Relaxed structures from a DFT study of an ordered monolayer of the thiol C8H18S (R-SH → RS* + ½ H2, R = octyl) on bare Cu(111)

They can include metastable forms, forms that only their symmetry keeps from distorting, and reference structures, such as a clean host or a free molecule. Many lattices were held, and may come from another functional. Learned potentials proposed many of the starting structures, and made any amorphous part.

A slab (16 C, 28 Cu, 34 H and 2 S atoms), relaxed in rev-vdW-DF2 with the first 14 atoms held:
80
Lattice="-6.2938 6.5407 0 -3.7763 -2.1802 0 0 0 36" pbc="T T F"
Cu -3.776 -0.727 1
Cu -1.259 -0.727 1
Cu -5.035 1.453 1
Cu -2.518 1.453 1
Cu -8.811 3.634 1
Cu -6.294 3.634 1
Cu -3.776 3.634 1
Cu -2.518 -1.453 3.055
Cu -6.294 0.727 3.055
Cu -3.776 0.727 3.055
Cu -1.259 0.727 3.055
Cu -7.553 2.907 3.055
Cu -5.035 2.907 3.055
Cu -6.294 5.087 3.055
Cu -2.512 -0.005 5.121
Cu -3.78 2.185 5.132
Cu -7.56 4.365 5.146
Cu -5.005 0.012 5.178
Cu -6.293 2.153 5.159
Cu -5.019 4.374 5.162
Cu -6.301 6.527 5.157
Cu -6.33 3.623 7.148
Cu -3.75 -0.727 7.24
Cu -2.484 1.453 7.152
Cu -1.272 -0.701 7.251
Cu -5.023 1.438 7.288
Cu -8.862 3.581 7.296
Cu -3.781 3.654 7.285
S -4.052 2.372 9.144
S -8.695 4.918 9.138
H -6.208 3.417 9.646
H -4.634 -0.724 9.695
C -3.844 -1.242 10.266
C -5.437 2.914 10.254
H -0.459 -0.05 10.562
H -5.878 1.982 10.644
H -4.616 4.784 10.945
H -3.063 0.578 11.104
C -4.943 3.819 11.373
C -3.404 -0.41 11.46
H -4.054 3.366 11.854
H -6.927 4.469 11.935
H -2.539 -0.89 11.955
H -5.428 0.18 11.96
C -6.031 4.043 12.426
C -4.54 -0.236 12.475
H -6.346 3.064 12.836
H -1.071 0.952 12.856
H -9.095 3.767 13.175
H -3.886 1.668 13.267
C -4.161 0.666 13.648
C -5.592 4.952 13.574
H -4.667 4.546 14.029
H -3.247 0.27 14.134
H -6.183 1.193 14.213
H -7.588 5.501 14.2
C -5.265 0.805 14.697
C -6.659 5.107 14.657
H -5.53 -0.197 15.084
H -6.922 4.108 15.054
H -3.473 -1.701 15.418
H -4.634 2.722 15.476
C -6.241 6.016 15.811
C -4.885 1.716 15.863
H -3.957 1.337 16.334
H -9.082 3.449 16.262
H -1.944 0.001 16.441
H -6.898 2.226 16.457
C -1.015 -0.394 16.896
C -5.975 1.838 16.928
H -6.229 0.831 17.303
H -7.566 5.142 17.276
H -4.121 -0.663 17.716
H -5.338 3.755 17.759
C -0.597 0.501 18.062
C -5.581 2.735 18.1
H -4.692 2.34 18.619
H -9.778 4.456 18.574
H -1.401 0.59 18.81
H -6.393 2.812 18.84

A slab (16 C, 28 Cu, 34 H and 2 S atoms), relaxed in rev-vdW-DF2 with the first 14 atoms held:
80
Lattice="-6.2938 6.5407 0 -3.7763 -2.1802 0 0 0 36" pbc="T T F"
Cu -3.776 -0.727 1
Cu -1.259 -0.727 1
Cu -5.035 1.453 1
Cu -2.518 1.453 1
Cu -8.811 3.634 1
Cu -6.294 3.634 1
Cu -3.776 3.634 1
Cu -2.518 -1.453 3.055
Cu -6.294 0.727 3.055
Cu -3.776 0.727 3.055
Cu -1.259 0.727 3.055
Cu -7.553 2.907 3.055
Cu -5.035 2.907 3.055
Cu -6.294 5.087 3.055
Cu -5.039 0 5.138
Cu -10.055 4.352 5.125
Cu -5.037 4.361 5.142
Cu -2.5 0.019 5.156
Cu -6.27 2.193 5.161
Cu -3.772 2.153 5.166
Cu -7.559 4.333 5.165
Cu -3.773 3.632 7.14
Cu -3.731 -0.734 7.156
Cu -1.254 -0.719 7.173
Cu -5.014 1.481 7.283
Cu -2.49 1.452 7.322
Cu -8.83 3.65 7.303
Cu -6.327 3.605 7.288
S -5.168 0.194 9.146
S -5.78 4.725 9.185
H -1.756 -0.932 9.5
H -3.55 3.291 9.787
C -7.177 5.465 10.165
C -6.397 0.918 10.345
H -0.543 -0.076 10.484
H -5.981 1.889 10.666
H -7.821 3.574 10.961
H -3.154 1.164 11.126
C -7.553 4.575 11.343
C -2.878 2.161 11.518
H -8.48 4.991 11.79
H -4.6 -0.511 12.021
H -3.777 2.539 12.047
H -5.542 4.087 11.97
C -6.482 4.454 12.425
C -5.511 -0.139 12.527
H -6.253 5.457 12.834
H -5.258 0.868 12.911
H -7.123 2.518 13.144
H -2.306 0.11 13.321
C -6.897 3.519 13.561
C -2.081 1.125 13.702
H -7.847 3.878 14.004
H -3.019 1.48 14.172
H -4.895 3.027 14.214
H -3.825 -1.497 14.309
C -5.843 3.388 14.659
C -4.768 -1.144 14.77
H -5.618 4.39 15.071
H -4.551 -0.13 15.158
H -6.483 1.45 15.385
H -1.584 -0.895 15.545
C -6.253 2.453 15.796
C -1.361 0.117 15.934
H -7.199 2.815 16.244
H -2.303 0.474 16.395
H -4.255 1.947 16.437
H -9.416 4.003 16.552
C -5.192 2.325 16.888
C -0.28 0.018 17.011
H -4.952 3.329 17.281
H -3.821 -1.149 17.384
H -5.845 0.396 17.682
H -7.199 4.638 17.845
C -5.609 1.412 18.041
C -6.967 5.662 18.184
H -6.508 1.8 18.549
H -1.568 -0.49 18.698
H -4.81 1.325 18.796
H -6.157 5.593 18.929

A slab (16 C, 28 Cu, 34 H and 2 S atoms), relaxed in rev-vdW-DF2 with the first 14 atoms held:
80
Lattice="-6.2938 6.5407 0 -3.7763 -2.1802 0 0 0 36" pbc="T T F"
Cu -3.776 -0.727 1
Cu -1.259 -0.727 1
Cu -5.035 1.453 1
Cu -2.518 1.453 1
Cu -8.811 3.634 1
Cu -6.294 3.634 1
Cu -3.776 3.634 1
Cu -2.518 -1.453 3.055
Cu -6.294 0.727 3.055
Cu -3.776 0.727 3.055
Cu -1.259 0.727 3.055
Cu -7.553 2.907 3.055
Cu -5.035 2.907 3.055
Cu -6.294 5.087 3.055
Cu -2.518 0 5.141
Cu -6.289 2.168 5.139
Cu -7.531 4.353 5.137
Cu -5.018 4.357 5.106
Cu -3.784 -2.163 5.151
Cu -5.036 -0.005 5.223
Cu -3.776 2.168 5.18
Cu -8.789 3.639 7.167
Cu -6.267 3.648 7.204
Cu -3.773 3.679 7.213
Cu -7.496 5.762 7.205
Cu -3.754 -0.759 7.295
Cu -5.08 1.414 7.294
Cu -2.542 1.45 7.293
S -2.478 0.014 9.096
S -5.076 2.878 9.078
H -7.339 3.609 9.71
H -4.669 0.326 10.091
C -6.466 3.242 10.272
C -3.692 0.038 10.509
H -6.73 2.265 10.71
H -5.812 5.213 10.842
H -3.762 -1.001 10.873
H -3.087 2.002 11.133
C -6.026 4.242 11.328
C -3.236 1.006 11.591
H -5.082 3.904 11.794
H -8.033 4.773 11.943
H -2.254 0.691 11.991
H -5.232 1.427 12.314
C -7.094 4.421 12.411
C -4.254 1.118 12.73
H -7.326 3.435 12.86
H -6.476 6.387 13.074
H -4.421 0.12 13.18
H -3.636 3.094 13.371
C -6.673 5.39 13.515
C -3.832 2.102 13.823
H -5.71 5.056 13.947
H -2.381 -0.693 14.203
H -2.868 1.776 14.259
H -5.828 2.593 14.499
C -7.708 5.52 14.632
C -4.87 2.248 14.936
H -7.899 4.52 15.068
H -4.6 -1.232 15.312
H -5.082 1.251 15.369
H -4.238 4.202 15.627
C -0.999 -0.057 15.744
C -4.449 3.201 16.054
H -6.32 6.165 16.163
H -3.003 0.35 16.44
H -3.495 2.853 16.493
H -6.444 3.696 16.72
C -2.029 0.048 16.869
C -5.497 3.333 17.161
H -2.191 -0.956 17.303
H -5.242 -0.143 17.576
H -5.72 2.329 17.567
H -8.625 3.092 17.932
C -1.632 1.023 17.977
C -5.074 4.257 18.301
H -0.699 0.707 18.471
H -2.415 1.093 18.749
H -4.167 3.881 18.803
H -5.866 4.345 19.062

A slab (8 C, 16 Cu, 17 H and 1 S atoms), relaxed in rev-vdW-DF2 with the first 8 atoms held:
42
Lattice="-2.5175 4.3604 0 -3.7763 -2.1802 0 0 0 36" pbc="T T F"
Cu -3.776 -0.727 1
Cu -1.259 -0.727 1
Cu -5.035 1.453 1
Cu -2.518 1.453 1
Cu -2.517 -1.454 3.055
Cu -3.776 0.727 3.055
Cu -1.259 0.727 3.055
Cu -2.517 2.907 3.055
Cu -3.765 -2.152 5.128
Cu -5.018 0 5.138
Cu -3.737 2.187 5.143
Cu -2.526 0.018 5.17
Cu -5.003 1.497 7.139
Cu -3.744 3.641 7.158
Cu -3.727 -0.701 7.317
Cu -2.498 1.497 7.302
S -1.246 1.392 9.213
H -4.809 1.648 9.399
C -5.184 0.848 10.07
H -2.487 3.206 10.211
H -3.357 0.787 11.226
C -4.443 0.912 11.398
H -4.434 3.08 11.409
H -4.762 0.075 12.051
C -4.734 2.252 12.083
H -5.829 2.359 12.213
H -2.952 2.334 13.319
H -1.563 0.224 13.413
C -4.048 2.425 13.439
C -1.867 -0.597 14.093
H -4.349 1.599 14.112
H -2.966 -0.51 14.192
H -1.265 1.776 15.39
H -2.638 3.898 15.374
C -1.222 -0.381 15.462
C -1.583 0.97 16.079
H -2.683 1.054 16.149
H -4.048 3.166 16.148
H -3.64 -1.058 17.416
C -0.963 1.197 17.456
H -4.994 0.011 17.857
H -1.319 0.444 18.179

A slab (8 C, 16 Cu, 17 H and 1 S atoms), relaxed in rev-vdW-DF2 with the first 8 atoms held:
42
Lattice="5.035 0 0 2.5175 4.3604 0 0 0 36" pbc="T T F"
Cu 2.518 1.453 1
Cu 5.035 1.453 1
Cu 3.776 3.634 1
Cu 6.294 3.634 1
Cu 1.259 0.727 3.055
Cu 3.776 0.727 3.055
Cu 2.518 2.907 3.055
Cu 5.035 2.907 3.055
Cu 3.789 2.171 5.12
Cu 6.29 2.182 5.121
Cu 5.051 4.349 5.129
Cu 5.03 0.003 5.18
Cu 2.536 1.435 7.13
Cu 3.795 3.621 7.159
Cu 5.043 1.426 7.287
Cu 6.349 3.625 7.303
S 5.492 2.634 9.172
H 2.329 1.103 9.591
C 1.587 1.604 10.233
H 0.086 0.065 10.339
H 2.122 2.309 10.891
C 0.77 0.594 11.029
H 3.985 4.19 11.42
H 4.386 2.03 11.812
C 5.027 1.21 12.189
H 5.914 4.154 12.232
C 4.159 0.193 12.926
H 5.738 1.672 12.899
H 2.263 3.686 13.224
H 2.895 1.666 13.881
C 3.482 0.771 14.167
H 4.276 3.825 14.202
H 4.258 1.133 14.868
C 5.087 4.141 14.886
H 5.657 3.221 15.12
H 1.408 1.265 15.941
C 1.964 0.337 16.174
H 2.727 3.403 16.214
H 2.779 0.636 16.858
C 3.555 3.707 16.876
H 4.099 2.791 17.162
H 3.115 4.135 17.79

A slab (8 C, 16 Cu, 17 H and 1 S atoms), relaxed in rev-vdW-DF2 with the first 8 atoms held:
42
Lattice="-2.5175 4.3604 0 -3.7763 -2.1802 0 0 0 36" pbc="T T F"
Cu -3.776 -0.727 1
Cu -1.259 -0.727 1
Cu -5.035 1.453 1
Cu -2.518 1.453 1
Cu -2.517 -1.454 3.055
Cu -3.776 0.727 3.055
Cu -1.259 0.727 3.055
Cu -2.517 2.907 3.055
Cu -5.026 0.005 5.135
Cu -6.281 2.183 5.134
Cu -3.761 2.187 5.141
Cu -2.481 0.018 5.167
Cu -3.757 -0.718 7.168
Cu -5.03 1.452 7.167
Cu -1.235 -0.686 7.285
Cu -2.474 1.447 7.29
S -3.526 2.333 9.105
H -3.831 -1.499 10.229
H -5.209 0.666 10.236
C -2.493 2.907 10.529
C -0.34 -0.055 11.006
H -1.436 0.023 11.13
H -2.683 2.161 11.32
H -3.496 0.24 12.209
H -4.835 2.372 12.188
C -3.412 -1.922 12.33
C -3.764 -0.56 12.927
H -1.083 1.691 13.062
H -2.407 3.831 13.068
H -1.974 -0.375 14.132
H -3.14 1.854 14.238
C -3.071 -0.312 14.267
C -3.425 1.025 14.916
H -3.333 -1.132 14.964
H -4.523 1.098 15.033
H -1.659 1.149 16.157
C -2.755 1.231 16.276
H -2.821 3.412 16.271
C -3.104 2.569 16.924
H -3.048 0.405 16.952
H -4.187 2.649 17.111
H -2.586 2.702 17.887

A slab (8 C, 20 Cu, 17 H and 1 S atoms), relaxed in rev-vdW-DF2 with the first 10 atoms held:
46
Lattice="-5.035 4.3604 0 -3.7763 -2.1802 0 0 0 36" pbc="T T F"
Cu -3.776 -0.727 1
Cu -1.259 -0.727 1
Cu -7.552 1.453 1
Cu -5.035 1.453 1
Cu -2.518 1.453 1
Cu -2.518 -1.453 3.055
Cu -6.294 0.727 3.055
Cu -3.776 0.727 3.055
Cu -1.259 0.727 3.055
Cu -5.035 2.907 3.055
Cu -6.29 2.16 5.119
Cu -3.763 2.153 5.127
Cu -3.777 -2.177 5.16
Cu -5.043 -0.044 5.184
Cu -2.529 -0.02 5.155
Cu -7.539 1.429 7.196
Cu -5.048 1.448 7.175
Cu -6.258 3.586 7.188
Cu -3.77 -0.786 7.327
Cu -2.527 1.454 7.307
S -2.98 0.268 9.198
H -5.289 1.034 9.467
H -3.86 3.049 9.987
C -4.416 0.969 10.143
C -4.126 2.318 10.777
H -4.655 0.205 10.902
H -6.188 2.96 10.856
H -3.249 2.24 11.446
H -3.496 -1.636 11.577
C -5.342 2.824 11.556
H -2.11 0.432 12.33
H -5.662 2.05 12.281
C -5.09 4.135 12.3
H -8.028 1.823 13.012
C -1.289 0.267 13.055
H -4.471 0.167 13.204
H -1.645 -0.533 13.731
C -4.834 -0.641 13.869
H -3.127 2.158 13.879
H -4.018 -0.815 14.598
C -6.084 -0.165 14.61
H -5.55 1.949 14.751
H -2.651 1.213 15.288
C -5.879 1.124 15.404
H -6.81 1.441 15.903
H -5.109 0.994 16.183

A slab (8 C, 20 Cu, 17 H and 1 S atoms), relaxed in rev-vdW-DF2 with the first 10 atoms held:
46
Lattice="-5.035 4.3604 0 -3.7763 -2.1802 0 0 0 36" pbc="T T F"
Cu -3.776 -0.727 1
Cu -1.259 -0.727 1
Cu -7.552 1.453 1
Cu -5.035 1.453 1
Cu -2.518 1.453 1
Cu -2.518 -1.453 3.055
Cu -6.294 0.727 3.055
Cu -3.776 0.727 3.055
Cu -1.259 0.727 3.055
Cu -5.035 2.907 3.055
Cu -5.023 -0.031 5.146
Cu -6.297 2.164 5.128
Cu -3.778 2.186 5.148
Cu -2.519 -0.038 5.16
Cu -5.044 4.336 5.169
Cu -5.018 1.424 7.186
Cu -2.54 1.434 7.187
Cu -6.25 3.593 7.244
Cu -3.853 -0.737 7.301
Cu -7.529 1.422 7.272
S -2.55 -1.403 9.075
H -3.023 2.151 9.75
H -5.029 3.474 10.334
H -5.717 1.167 10.476
C -7.808 1.744 10.471
C -6.713 0.694 10.586
H -2.031 0.323 11.306
H -7.834 2.381 11.371
C -3.019 2.144 11.929
H -4.72 -0.639 11.98
H -4.018 1.677 12.036
C -1.941 1.077 12.112
H -6.721 0.701 12.752
H -6.063 2.911 12.961
C -2.022 0.405 13.484
H -3.024 -0.051 13.61
H -4.984 4.153 13.6
C -5.987 3.704 13.731
H -1.948 1.178 14.274
H -5.071 1.207 14.621
C -6.081 3.076 15.123
H -4 2.441 15.313
H -7.087 2.635 15.254
C -5.013 2.011 15.374
H -0.965 -0.486 15.884
H -5.123 1.55 16.368

A slab (8 C, 20 Cu, 17 H and 1 S atoms), relaxed in rev-vdW-DF2 with the first 10 atoms held:
46
Lattice="-5.035 4.3604 0 -3.7763 -2.1802 0 0 0 36" pbc="T T F"
Cu -3.776 -0.727 1
Cu -1.259 -0.727 1
Cu -7.552 1.453 1
Cu -5.035 1.453 1
Cu -2.518 1.453 1
Cu -2.518 -1.453 3.055
Cu -6.294 0.727 3.055
Cu -3.776 0.727 3.055
Cu -1.259 0.727 3.055
Cu -5.035 2.907 3.055
Cu -5.029 -0.018 5.124
Cu -3.775 2.177 5.126
Cu -2.515 -0.03 5.164
Cu -6.309 2.171 5.17
Cu -5.033 4.343 5.153
Cu -3.794 -0.675 7.25
Cu -5.024 1.432 7.189
Cu -2.513 1.445 7.194
Cu -7.509 1.387 7.281
Cu -6.286 3.627 7.261
S -8.747 2.155 9.049
H -5.721 1.411 9.814
H -1.765 -0.803 10.43
C -5.705 3.456 10.513
H -4.195 1.906 10.572
C -5.294 2.001 10.649
H -5.358 4.044 11.378
H -2.127 1.531 11.468
C -5.777 1.449 11.994
H -4.334 -0.156 12.118
H -6.876 1.578 12.069
C -5.426 -0.016 12.241
H -5.348 2.063 12.81
H -2.272 -0.417 13.237
C -2.074 1.703 13.638
H -0.667 0.067 13.799
H -3.164 1.867 13.758
C -1.75 0.245 13.954
H -5.365 0.173 14.391
H -7.388 2.064 15.009
C -2.124 -0.157 15.382
H -3.201 0.036 15.542
H -5.77 2.531 15.575
C -6.847 2.74 15.692
H -1.588 0.497 16.094
H -7.129 2.472 16.722
